Relaxed structures: P42/mnm Ti2N(110) on P21/c La2SiO5(100)

5 cells of Ti2N(110) on 2 of La2SiO5(100), with [1-10] along [001]; the film is strained by +0.5% and −0.8% in the plane and +0.3% along its normal. The learned potential PET-MAD placed the film on the substrate, for up to three pairs of terminations. DFT then relaxed up to 6 Å on each side of the interface, with the rest of the substrate held and the rest of the film rigid, and the same atoms of each slab alone.

The strained slab of P42/mnm Ti2N(110) alone (40 N and 80 Ti atoms), relaxed in r2SCAN+rVV10:
120
Lattice="7.0117 0 0 0 15.003 0 0 0 25.6" pbc="T T F"
N 5.742 0.419 6.523
N 5.742 3.419 6.523
N 5.742 6.42 6.524
N 5.742 9.421 6.523
N 5.742 12.421 6.523
N 2.235 1.919 6.734
N 2.235 4.92 6.734
N 2.235 7.92 6.734
N 2.235 10.921 6.734
N 2.235 13.921 6.734
Ti 0.155 1.919 6.753
Ti 4.315 1.919 6.751
Ti 0.155 4.92 6.753
Ti 4.315 4.92 6.751
Ti 0.155 7.92 6.753
Ti 4.315 7.92 6.751
Ti 0.155 10.921 6.753
Ti 4.315 10.921 6.751
Ti 0.155 13.921 6.753
Ti 4.315 13.921 6.751
Ti 2.237 0.418 8.026
Ti 2.237 3.419 8.026
Ti 2.236 6.42 8.026
Ti 2.236 9.42 8.026
Ti 2.236 12.421 8.026
Ti 5.739 0.419 8.707
Ti 5.739 3.419 8.707
Ti 5.739 6.42 8.707
Ti 5.739 9.421 8.707
Ti 5.739 12.421 8.707
N 2.234 0.419 10.134
Ti 0.806 1.919 10.132
Ti 3.661 1.919 10.134
N 5.739 1.919 10.139
N 2.234 3.419 10.134
Ti 0.806 4.92 10.132
Ti 3.661 4.92 10.134
N 5.739 4.92 10.139
N 2.234 6.42 10.134
Ti 0.806 7.92 10.132
Ti 3.661 7.92 10.134
N 5.739 7.92 10.139
N 2.234 9.421 10.134
Ti 0.806 10.921 10.133
Ti 3.661 10.921 10.134
N 5.739 10.921 10.139
N 2.234 12.421 10.134
Ti 0.806 13.922 10.132
Ti 3.661 13.921 10.134
N 5.739 13.921 10.139
Ti 5.739 0.419 11.549
Ti 5.739 3.419 11.549
Ti 5.739 6.42 11.549
Ti 5.739 9.421 11.549
Ti 5.739 12.421 11.549
Ti 2.234 0.418 12.205
Ti 2.234 3.419 12.205
Ti 2.234 6.42 12.205
Ti 2.234 9.42 12.205
Ti 2.234 12.421 12.205
N 5.738 0.42 13.627
Ti 0.149 1.925 13.627
N 2.231 1.921 13.625
Ti 4.315 1.915 13.627
N 5.738 3.421 13.627
Ti 0.149 4.926 13.627
N 2.231 4.922 13.625
Ti 4.315 4.916 13.627
N 5.738 6.421 13.627
Ti 0.149 7.927 13.627
N 2.231 7.922 13.625
Ti 4.315 7.917 13.627
N 5.738 9.422 13.627
Ti 0.149 10.927 13.627
N 2.231 10.923 13.625
Ti 4.315 10.917 13.627
N 5.738 12.423 13.627
Ti 0.149 13.928 13.627
N 2.231 13.924 13.625
Ti 4.315 13.918 13.627
Ti 2.233 0.42 15.013
Ti 2.233 3.42 15.013
Ti 2.233 6.421 15.013
Ti 2.233 9.422 15.013
Ti 2.233 12.422 15.013
Ti 5.739 0.419 15.704
Ti 5.739 3.42 15.704
Ti 5.739 6.42 15.704
Ti 5.739 9.421 15.704
Ti 5.739 12.421 15.704
N 2.232 0.419 17.038
N 2.232 3.42 17.038
N 2.232 6.42 17.038
N 2.232 9.421 17.038
N 2.232 12.421 17.038
Ti 0.807 1.919 17.062
Ti 3.658 1.918 17.063
Ti 0.807 4.919 17.062
Ti 3.658 4.918 17.063
Ti 0.807 7.92 17.062
Ti 3.658 7.919 17.063
Ti 0.807 10.921 17.062
Ti 3.658 10.92 17.063
Ti 0.807 13.921 17.062
Ti 3.658 13.92 17.063
N 5.739 1.919 17.19
N 5.739 4.92 17.19
N 5.739 7.921 17.19
N 5.739 10.921 17.19
N 5.739 13.922 17.19
Ti 5.738 0.419 18.507
Ti 5.738 3.419 18.507
Ti 5.738 6.42 18.507
Ti 5.738 9.421 18.507
Ti 5.738 12.421 18.507
Ti 2.224 0.415 19.028
Ti 2.224 3.416 19.028
Ti 2.224 6.417 19.028
Ti 2.224 9.417 19.028
Ti 2.224 12.418 19.028
